Relaxed structures from a DFT study of CH3C(N)NC(CH2)O adsorbed on Cu(111)

They can include metastable forms and reference structures, such as a clean host or a free molecule. Learned potentials proposed many of the starting structures, and made any amorphous part.

A slab (C4Cu64H5N2O), relaxed in rev-vdW-DF2 with the first 32 atoms held:
76
Lattice="10.2041 0 0 -5.102 8.837 0 0 0 25" pbc="T T F"
Cu 1.276 0.736 6
Cu 3.826 0.736 6
Cu 6.378 0.736 6
Cu 8.929 0.736 6
Cu 0 2.946 6
Cu 2.551 2.946 6
Cu 5.102 2.946 6
Cu 7.653 2.946 6
Cu -1.276 5.155 6
Cu 1.275 5.155 6
Cu 3.826 5.155 6
Cu 6.378 5.155 6
Cu -2.551 7.364 6
Cu 0 7.364 6
Cu 2.551 7.364 6
Cu 5.102 7.364 6
Cu 0 0 8.083
Cu 2.551 0 8.083
Cu 5.102 0 8.083
Cu 7.653 0 8.083
Cu -1.276 2.209 8.083
Cu 1.275 2.209 8.083
Cu 3.826 2.209 8.083
Cu 6.378 2.209 8.083
Cu -2.551 4.418 8.083
Cu 0 4.418 8.083
Cu 2.551 4.418 8.083
Cu 5.102 4.418 8.083
Cu -3.827 6.628 8.083
Cu -1.276 6.628 8.083
Cu 1.276 6.628 8.083
Cu 3.826 6.628 8.083
Cu 2.529 1.502 10.126
Cu 5.086 1.482 10.146
Cu 7.626 1.495 10.144
Cu 3.795 3.716 10.123
Cu 5.077 5.903 10.131
Cu -3.848 8.111 10.132
Cu -1.297 8.109 10.142
Cu 3.79 8.108 10.136
Cu -0.023 1.507 10.152
Cu -1.295 3.694 10.248
Cu 1.24 3.704 10.155
Cu 6.374 3.691 10.154
Cu -2.556 5.887 10.166
Cu -0.05 5.887 10.176
Cu 2.517 5.954 10.197
Cu 1.26 8.106 10.168
Cu 8.979 0.744 12.113
Cu 1.293 0.726 12.169
Cu 3.779 0.753 12.189
Cu 6.246 0.769 12.213
Cu 2.568 2.97 12.185
Cu 5.018 2.99 12.183
Cu 7.511 2.962 12.246
Cu 1.265 5.204 12.191
Cu 3.791 5.194 12.208
Cu 6.308 5.19 12.187
Cu -2.588 7.39 12.206
Cu -0.072 7.364 12.179
Cu 5.102 7.362 12.17
Cu 0.112 2.94 12.27
Cu -1.347 5.2 12.377
Cu 2.53 7.37 12.452
N 7.571 0.198 13.509
N 8.01 2.414 14.118
C 8.17 1.063 14.325
O 0.057 2.947 14.365
C -1.167 3.324 14.362
C -1.525 4.735 14.396
H -2.538 4.951 14.753
H -0.752 5.361 14.854
H -0.184 0.631 15.316
C 8.942 0.57 15.521
H 3.567 8.367 15.736
H 8.741 1.203 16.396

A slab (C4Cu64H5N2O), relaxed in rev-vdW-DF2 with the first 32 atoms held:
76
Lattice="10.2041 0 0 -5.102 8.837 0 0 0 25" pbc="T T F"
Cu 1.276 0.736 6
Cu 3.826 0.736 6
Cu 6.378 0.736 6
Cu 8.929 0.736 6
Cu 0 2.946 6
Cu 2.551 2.946 6
Cu 5.102 2.946 6
Cu 7.653 2.946 6
Cu -1.276 5.155 6
Cu 1.275 5.155 6
Cu 3.826 5.155 6
Cu 6.378 5.155 6
Cu -2.551 7.364 6
Cu 0 7.364 6
Cu 2.551 7.364 6
Cu 5.102 7.364 6
Cu 0 0 8.083
Cu 2.551 0 8.083
Cu 5.102 0 8.083
Cu 7.653 0 8.083
Cu -1.276 2.209 8.083
Cu 1.275 2.209 8.083
Cu 3.826 2.209 8.083
Cu 6.378 2.209 8.083
Cu -2.551 4.418 8.083
Cu 0 4.418 8.083
Cu 2.551 4.418 8.083
Cu 5.102 4.418 8.083
Cu -3.827 6.628 8.083
Cu -1.276 6.628 8.083
Cu 1.276 6.628 8.083
Cu 3.826 6.628 8.083
Cu -1.304 3.695 10.136
Cu 1.251 3.691 10.136
Cu 3.811 3.698 10.127
Cu 6.356 3.695 10.122
Cu -0.028 5.911 10.142
Cu 2.533 5.907 10.143
Cu 1.249 8.116 10.147
Cu -0.017 1.469 10.163
Cu 2.52 1.484 10.182
Cu 5.057 1.483 10.161
Cu 7.654 1.47 10.166
Cu -2.574 5.919 10.15
Cu 5.08 5.929 10.168
Cu -3.824 8.11 10.195
Cu -1.313 8.128 10.185
Cu 3.819 8.12 10.155
Cu 1.28 0.824 12.248
Cu 6.337 0.763 12.19
Cu -0.028 3.003 12.175
Cu 2.529 3.036 12.172
Cu 5.083 2.994 12.191
Cu 7.604 2.971 12.194
Cu -1.291 5.122 12.194
Cu 6.345 5.132 12.185
Cu 1.251 5.179 12.209
Cu 3.795 5.172 12.196
Cu -0.005 7.372 12.199
Cu 2.5 7.364 12.182
Cu 3.843 0.809 12.274
Cu 8.812 0.791 12.317
Cu -2.512 7.257 12.307
Cu 5.083 7.31 12.26
N 10.159 0.017 13.431
O 2.942 0.822 14.075
C -1.862 7.297 14.306
H -0.767 7.423 14.366
C -2.589 8.52 14.54
C -4.918 8.744 14.774
H -2.212 6.426 14.865
N -3.732 8.498 15.268
H 3.332 8.154 15.424
H 8.785 1.041 15.614
C 9.22 0.033 15.708
H 4.427 8.696 16.744

A slab (C4Cu64H5N2O), relaxed in rev-vdW-DF2 with the first 32 atoms held:
76
Lattice="10.2041 0 0 -5.102 8.837 0 0 0 25" pbc="T T F"
Cu 1.276 0.736 6
Cu 3.826 0.736 6
Cu 6.378 0.736 6
Cu 8.929 0.736 6
Cu 0 2.946 6
Cu 2.551 2.946 6
Cu 5.102 2.946 6
Cu 7.653 2.946 6
Cu -1.276 5.155 6
Cu 1.275 5.155 6
Cu 3.826 5.155 6
Cu 6.378 5.155 6
Cu -2.551 7.364 6
Cu 0 7.364 6
Cu 2.551 7.364 6
Cu 5.102 7.364 6
Cu 0 0 8.083
Cu 2.551 0 8.083
Cu 5.102 0 8.083
Cu 7.653 0 8.083
Cu -1.276 2.209 8.083
Cu 1.275 2.209 8.083
Cu 3.826 2.209 8.083
Cu 6.378 2.209 8.083
Cu -2.551 4.418 8.083
Cu 0 4.418 8.083
Cu 2.551 4.418 8.083
Cu 5.102 4.418 8.083
Cu -3.827 6.628 8.083
Cu -1.276 6.628 8.083
Cu 1.276 6.628 8.083
Cu 3.826 6.628 8.083
Cu -0.022 1.489 10.129
Cu 2.532 1.485 10.139
Cu 7.62 1.473 10.132
Cu -1.295 3.721 10.148
Cu 1.253 3.714 10.126
Cu 3.817 3.69 10.148
Cu 6.352 3.702 10.138
Cu 2.514 5.923 10.13
Cu 3.806 8.111 10.13
Cu 5.091 1.478 10.168
Cu -0.034 5.912 10.15
Cu 5.101 5.899 10.154
Cu -3.828 8.094 10.179
Cu -1.321 8.095 10.183
Cu 1.246 8.16 10.195
Cu -2.558 5.897 10.256
Cu 7.697 2.942 12.094
Cu 3.758 0.746 12.181
Cu 8.933 0.732 12.172
Cu 1.238 0.769 12.201
Cu 0.015 2.937 12.166
Cu 2.506 2.966 12.187
Cu 4.979 2.974 12.219
Cu 1.285 5.182 12.199
Cu 3.741 5.199 12.184
Cu 6.238 5.164 12.239
Cu -0.001 7.421 12.187
Cu 2.519 7.407 12.209
Cu 5.036 7.393 12.196
Cu -1.148 5.15 12.314
Cu -2.605 7.416 12.35
Cu 6.356 0.743 12.469
N 6.322 2.422 13.515
N 6.868 4.621 14.065
C -2.321 5.536 14.342
O -2.634 6.79 14.256
C 6.893 3.282 14.356
C -0.949 5.127 14.44
H -0.715 4.111 14.759
H -0.257 5.893 14.798
H 8.333 2.121 15.452
C 7.465 2.768 15.652
H 6.705 2.142 16.141
H 7.763 3.579 16.327

A slab (C4Cu64H5N2O), relaxed in rev-vdW-DF2 with the first 32 atoms held:
76
Lattice="10.2041 0 0 -5.102 8.837 0 0 0 25" pbc="T T F"
Cu 1.276 0.736 6
Cu 3.826 0.736 6
Cu 6.378 0.736 6
Cu 8.929 0.736 6
Cu 0 2.946 6
Cu 2.551 2.946 6
Cu 5.102 2.946 6
Cu 7.653 2.946 6
Cu -1.276 5.155 6
Cu 1.275 5.155 6
Cu 3.826 5.155 6
Cu 6.378 5.155 6
Cu -2.551 7.364 6
Cu 0 7.364 6
Cu 2.551 7.364 6
Cu 5.102 7.364 6
Cu 0 0 8.083
Cu 2.551 0 8.083
Cu 5.102 0 8.083
Cu 7.653 0 8.083
Cu -1.276 2.209 8.083
Cu 1.275 2.209 8.083
Cu 3.826 2.209 8.083
Cu 6.378 2.209 8.083
Cu -2.551 4.418 8.083
Cu 0 4.418 8.083
Cu 2.551 4.418 8.083
Cu 5.102 4.418 8.083
Cu -3.827 6.628 8.083
Cu -1.276 6.628 8.083
Cu 1.276 6.628 8.083
Cu 3.826 6.628 8.083
Cu -0.019 1.489 10.136
Cu 7.622 1.487 10.142
Cu -1.3 3.7 10.136
Cu -2.573 5.904 10.122
Cu -3.848 8.106 10.127
Cu 1.249 8.116 10.147
Cu 3.804 8.108 10.143
Cu 2.526 1.493 10.182
Cu 5.059 1.491 10.186
Cu 1.27 3.698 10.163
Cu 3.82 3.676 10.194
Cu 6.342 3.688 10.15
Cu 0.003 5.891 10.167
Cu 2.53 5.887 10.155
Cu 5.059 5.891 10.168
Cu -1.307 8.134 10.161
Cu 1.187 0.71 12.172
Cu 6.369 0.737 12.199
Cu 8.896 0.745 12.209
Cu -0.064 2.941 12.175
Cu 2.478 2.898 12.246
Cu 7.674 2.975 12.194
Cu -1.321 5.184 12.195
Cu 6.381 5.194 12.185
Cu -2.602 7.356 12.191
Cu -0.043 7.385 12.19
Cu 2.526 7.408 12.182
Cu 5.072 7.382 12.197
Cu 3.772 0.685 12.274
Cu 5.214 2.965 12.307
Cu 1.17 5.228 12.317
Cu 3.864 5.198 12.26
N 2.514 4.447 13.431
O 3.313 1.454 14.078
C 5.506 2.382 14.305
H 5.945 1.372 14.366
C 4.083 2.397 14.541
C 2.725 4.303 14.774
H 6.083 3.123 14.864
N 3.529 3.398 15.269
H 2.269 6.292 15.426
H 0.943 5.134 15.609
C 2.034 5.254 15.708
H 2.334 5.069 16.745

A slab (C4Cu64H5N2O), relaxed in rev-vdW-DF2 with the first 32 atoms held:
76
Lattice="10.2041 0 0 -5.102 8.837 0 0 0 25" pbc="T T F"
Cu 1.276 0.736 6
Cu 3.826 0.736 6
Cu 6.378 0.736 6
Cu 8.929 0.736 6
Cu 0 2.946 6
Cu 2.551 2.946 6
Cu 5.102 2.946 6
Cu 7.653 2.946 6
Cu -1.276 5.155 6
Cu 1.275 5.155 6
Cu 3.826 5.155 6
Cu 6.378 5.155 6
Cu -2.551 7.364 6
Cu 0 7.364 6
Cu 2.551 7.364 6
Cu 5.102 7.364 6
Cu 0 0 8.083
Cu 2.551 0 8.083
Cu 5.102 0 8.083
Cu 7.653 0 8.083
Cu -1.276 2.209 8.083
Cu 1.275 2.209 8.083
Cu 3.826 2.209 8.083
Cu 6.378 2.209 8.083
Cu -2.551 4.418 8.083
Cu 0 4.418 8.083
Cu 2.551 4.418 8.083
Cu 5.102 4.418 8.083
Cu -3.827 6.628 8.083
Cu -1.276 6.628 8.083
Cu 1.276 6.628 8.083
Cu 3.826 6.628 8.083
Cu 5.077 1.484 10.144
Cu -1.294 3.685 10.14
Cu 1.269 3.692 10.143
Cu -2.576 5.899 10.125
Cu -0.021 5.904 10.132
Cu 2.528 5.905 10.134
Cu 5.083 5.904 10.136
Cu 3.81 8.117 10.141
Cu 0.003 1.485 10.171
Cu 2.528 1.502 10.215
Cu 7.616 1.477 10.161
Cu 3.798 3.681 10.189
Cu 6.337 3.686 10.157
Cu -3.848 8.133 10.17
Cu -1.308 8.124 10.152
Cu 1.254 8.139 10.168
Cu 3.798 0.686 12.225
Cu 8.908 0.742 12.191
Cu -0.039 2.976 12.193
Cu 7.66 2.985 12.188
Cu -1.305 5.169 12.198
Cu 1.245 5.222 12.188
Cu 3.81 5.215 12.19
Cu 6.352 5.178 12.191
Cu -2.579 7.323 12.176
Cu -0.027 7.337 12.183
Cu 2.542 7.383 12.201
Cu 5.065 7.359 12.202
Cu 1.216 0.704 12.298
Cu 6.42 0.734 12.329
Cu 5.086 3.019 12.271
Cu 2.473 3.079 12.312
N 5.062 1.487 13.464
O 2 0.693 14.15
C 1.829 3.075 14.299
H 0.731 3.005 14.378
C 2.491 1.816 14.569
C 4.826 1.594 14.807
H 2.225 3.938 14.843
N 3.636 1.808 15.299
H 6.757 2.24 15.47
H 6.467 0.502 15.635
C 5.997 1.492 15.742
H 5.68 1.641 16.78
